Relaxed structures from a DFT study of one HCl molecule on free-standing monolayer h-BN with a triangular nine-atom hole (six B and three N) whose 9 rim atoms each carry one H

They can include metastable forms, forms that only their symmetry keeps from distorting, and reference structures, such as a clean host or a free molecule. Many lattices were held, and may come from another functional. Learned potentials proposed many of the starting structures, and made any amorphous part.

A sheet (42 B, 1 Cl, 10 H and 45 N atoms), relaxed in r2SCAN+rVV10:
98
Lattice="14.9898 8.6544 0 -14.9898 8.6544 0 0 0 14" pbc="T T F"
H 2.182 16.009 5.345
H -11.965 9.829 6.217
N -12.421 7.174 6.273
N -11.112 9.331 6.432
B -11.116 7.928 6.487
H 0.463 14.179 6.538
B 2.553 14.339 6.591
N 1.323 13.664 6.671
N -9.943 7.192 6.797
N 3.787 13.684 6.841
B -9.948 5.749 6.917
H -13.193 7.644 6.929
B -9.96 10.103 6.86
B -8.702 7.931 6.989
N -8.724 9.371 7.013
B 3.764 12.244 7.047
H -2.486 1.961 7.133
N -8.725 5.041 7.135
N -10.013 11.521 7.123
N 2.503 11.552 7.113
B 1.247 12.268 7.058
B 6.227 3.597 7.242
B -7.473 5.763 7.23
N -7.476 7.208 7.171
B -7.487 10.099 7.205
B 2.497 10.109 7.234
N 5.006 11.537 7.192
B 6.261 12.251 7.25
N -2.499 2.956 7.293
B 3.73 3.601 7.305
N 6.224 5.038 7.329
N 3.733 5.051 7.265
B 2.486 5.785 7.308
B 4.979 5.768 7.289
N 2.489 7.232 7.294
N 4.983 7.213 7.307
B -6.234 7.939 7.292
B 3.739 7.941 7.286
B 1.242 7.961 7.318
N -6.244 9.38 7.301
N 1.243 9.409 7.292
N 3.744 9.386 7.264
B 4.997 10.094 7.279
N -7.508 11.537 7.272
N -0.008 2.943 7.429
B -1.246 3.636 7.369
B 1.229 3.637 7.448
N -6.239 5.045 7.388
N -1.252 5.084 7.407
N 1.238 5.081 7.351
B -4.991 5.777 7.433
B -2.5 5.792 7.433
B -0.007 5.802 7.374
N -4.993 7.222 7.396
N -2.499 7.239 7.427
N -0.005 7.247 7.365
B 6.231 7.929 7.4
B -3.745 7.953 7.419
B -1.251 7.967 7.403
N -3.748 9.396 7.425
N -1.248 9.414 7.419
N 6.238 9.374 7.383
B -4.999 10.109 7.401
B -0.003 10.143 7.357
N 7.496 11.538 7.43
N 0.001 11.6 7.352
B -6.264 12.261 7.43
H 0.007 1.93 7.497
N 2.483 2.949 7.532
B -3.75 3.609 7.482
N 8.713 5.041 7.536
N -3.749 5.062 7.481
B 7.468 5.761 7.463
N 7.468 7.204 7.516
B -2.502 10.128 7.455
B 7.486 10.091 7.491
N -5.012 11.546 7.474
N -2.506 11.565 7.547
B 8.754 12.252 7.493
B -3.767 12.272 7.611
B -1.256 12.299 7.621
B 9.95 5.76 7.743
B 8.707 7.923 7.704
N 8.713 9.37 7.685
N 9.995 11.53 7.652
H 2.441 1.972 7.782
N -3.792 13.696 7.796
N 9.932 7.192 7.882
B 9.954 10.092 7.892
Cl -14.453 8.348 7.99
N -1.322 13.685 7.973
B -2.56 14.415 8.051
B 11.156 7.899 8.203
H -0.484 14.195 8.217
N 12.369 7.158 8.336
N 11.087 9.328 8.323
H 13.248 7.652 8.451
H 11.905 9.815 8.655

A sheet (42 B, 1 Cl, 10 H and 45 N atoms), relaxed in r2SCAN+rVV10:
98
Lattice="14.9898 8.6544 0 -14.9898 8.6544 0 0 0 14" pbc="T T F"
H 1.831 16.242 5.542
H -11.94 9.845 5.803
N -12.408 7.173 6.08
N -11.115 9.341 6.093
B -11.163 7.924 6.216
H 0.437 14.151 6.168
B 2.531 14.39 6.333
N 1.303 13.67 6.366
B -9.976 10.112 6.532
N -9.971 7.211 6.582
N 3.758 13.708 6.641
B -9.982 5.773 6.722
N -8.743 9.387 6.736
N 4.963 2.887 6.77
B -8.734 7.944 6.75
B 1.229 12.285 6.762
B 3.739 12.273 6.821
H -2.522 1.972 6.932
B 6.211 3.616 6.904
N -8.752 5.061 6.949
N 3.718 5.07 6.939
N -7.502 7.224 6.95
B -7.509 10.114 6.912
N 2.482 11.567 6.855
B 3.722 3.621 6.957
N 6.21 5.058 7.001
B -7.502 5.781 7.028
B 2.47 5.8 6.998
B 4.965 5.788 6.971
N 2.47 7.246 6.994
N 4.966 7.232 7.011
B -6.26 7.953 7.044
B 1.222 7.974 7.022
B 3.72 7.959 6.997
N -6.265 9.395 7.024
N 1.221 9.42 6.996
N 3.723 9.402 6.996
B 2.476 10.127 6.959
B 4.974 10.116 7.034
N -7.523 11.555 6.95
N -0.023 11.609 7.041
N 4.981 11.558 6.975
B 6.233 12.275 7.049
N -2.521 2.967 7.091
B -1.269 3.648 7.129
B 1.221 3.649 7.146
N 1.22 5.091 7.053
B -0.025 5.813 7.094
B 7.452 5.78 7.147
N -5.016 7.236 7.15
N -0.025 7.257 7.075
B 6.212 7.949 7.119
B -3.768 7.964 7.149
B -1.272 7.977 7.116
N -3.77 9.407 7.133
N -1.27 9.423 7.118
N 6.216 9.393 7.131
B -5.021 10.122 7.106
B -0.025 10.153 7.052
B -6.281 12.277 7.11
H -0.014 1.947 7.239
N -0.024 2.954 7.165
N 2.474 2.964 7.185
N -6.263 5.061 7.184
N -1.271 5.093 7.152
N 8.699 5.06 7.216
B -5.016 5.793 7.208
B -2.521 5.803 7.184
N -2.52 7.249 7.156
N 7.451 7.222 7.223
B -2.523 10.136 7.152
N -5.03 11.561 7.161
N -2.527 11.575 7.237
N 7.471 11.556 7.224
B -6.263 3.616 7.289
B -3.775 3.625 7.274
N -3.771 5.075 7.255
B 7.462 10.111 7.257
B -3.785 12.284 7.298
B -1.276 12.303 7.312
H 2.466 1.981 7.408
B 9.934 5.775 7.434
H -13.259 7.736 7.436
B 8.687 7.939 7.428
N 8.691 9.386 7.44
N 9.972 11.546 7.447
N -3.807 13.712 7.486
N 9.917 7.207 7.591
B 9.926 10.107 7.667
N -1.341 13.69 7.677
B -2.575 14.419 7.762
B 11.131 7.909 7.944
H -0.488 14.171 7.924
N 12.348 7.162 8.074
N 11.059 9.334 8.097
H 13.211 7.649 8.275
Cl -14.053 8.276 8.393
H 11.864 9.823 8.458

A sheet (42 B, 1 Cl, 10 H and 45 N atoms), relaxed in r2SCAN+rVV10:
98
Lattice="14.9898 8.6544 0 -14.9898 8.6544 0 0 0 14" pbc="T T F"
H -11.849 9.768 5.043
H 1.793 16.25 5.23
N -11.056 9.282 5.431
N 2.646 15.762 5.459
B -11.128 7.858 5.596
H 0.476 14.107 5.658
B 2.573 14.365 5.787
B -9.926 10.059 5.866
N 1.342 13.636 5.875
N -9.92 7.16 5.966
H 0.018 1.937 6.086
B -8.691 7.894 6.13
N -8.696 9.341 6.109
N -9.975 11.501 6.076
N 3.804 13.663 6.072
B 5.053 14.381 6.129
H -2.498 1.926 6.216
B 3.776 3.582 6.241
B -8.729 12.227 6.247
N -2.487 2.926 6.34
N 3.767 5.029 6.285
B 5.016 5.748 6.335
N -7.456 7.179 6.342
B -7.465 10.068 6.293
N -7.476 11.511 6.321
N 2.527 11.525 6.326
B 3.784 12.235 6.265
B 1.275 12.251 6.252
N 0.013 2.902 6.387
N 2.512 2.919 6.394
B -1.246 3.613 6.384
B 1.274 3.611 6.395
N 1.266 5.048 6.403
N 6.259 5.016 6.355
B -7.458 5.736 6.422
B 2.522 5.759 6.37
N 2.517 7.202 6.406
N 5.014 7.189 6.402
B -6.217 7.908 6.443
B 3.768 7.918 6.41
N -6.221 9.351 6.425
N 3.769 9.359 6.429
B 2.523 10.088 6.415
N 5.028 11.514 6.403
N 6.287 13.669 6.354
N -1.228 5.046 6.5
B 7.502 5.736 6.52
B 0.019 5.771 6.467
N 0.021 7.21 6.494
B -1.227 7.932 6.546
B 1.27 7.931 6.453
B 6.261 7.907 6.509
N 6.265 9.349 6.533
N 1.268 9.375 6.453
B -4.978 10.076 6.522
B 0.022 10.109 6.518
B 5.021 10.075 6.456
N 0.022 11.562 6.525
B -6.236 12.232 6.501
B 6.28 12.231 6.459
H 2.516 1.924 6.557
B -3.736 3.583 6.595
N -6.215 5.016 6.569
N -3.725 5.03 6.609
B -4.973 5.749 6.591
B -2.48 5.761 6.558
N -4.971 7.191 6.552
N -2.474 7.203 6.569
N 7.501 7.178 6.601
B -3.726 7.919 6.565
N -3.726 9.36 6.564
N -1.224 9.376 6.571
B -2.48 10.088 6.601
B 7.512 10.067 6.647
N -4.985 11.515 6.577
N 7.521 11.511 6.618
N -6.243 13.67 6.602
N -2.484 11.525 6.695
B -3.742 12.236 6.734
B 8.775 12.226 6.668
B 8.738 7.895 6.807
N 8.745 9.341 6.815
N 10.024 11.501 6.801
B -1.233 12.25 6.791
B -5.01 14.384 6.837
N -3.763 13.664 6.918
N 9.966 7.163 6.98
B 9.982 10.062 7.028
N -1.304 13.633 7.17
B -2.535 14.37 7.221
B 11.177 7.867 7.341
H -0.445 14.104 7.413
N 11.121 9.296 7.451
N -2.605 15.769 7.519
H 11.929 9.774 7.825
H -1.764 16.269 7.776
H -0.212 2.054 8.017
Cl -0.492 1.169 8.957
